Relaxed crystal structures

CeCuAs2 (P4/nmm), relaxed in PBE:
{"group": "P4/nmm", "origin": 2, "cell": {"a": 4.014, "c": 9.804}, "sites": [["Ce", "2c", 0.25, 0.25, 0.2639], ["Cu", "2a", 0.75, 0.25, 0], ["As", "2b", 0.75, 0.25, 0.5], ["As", "2c", 0.25, 0.25, 0.8442]]}
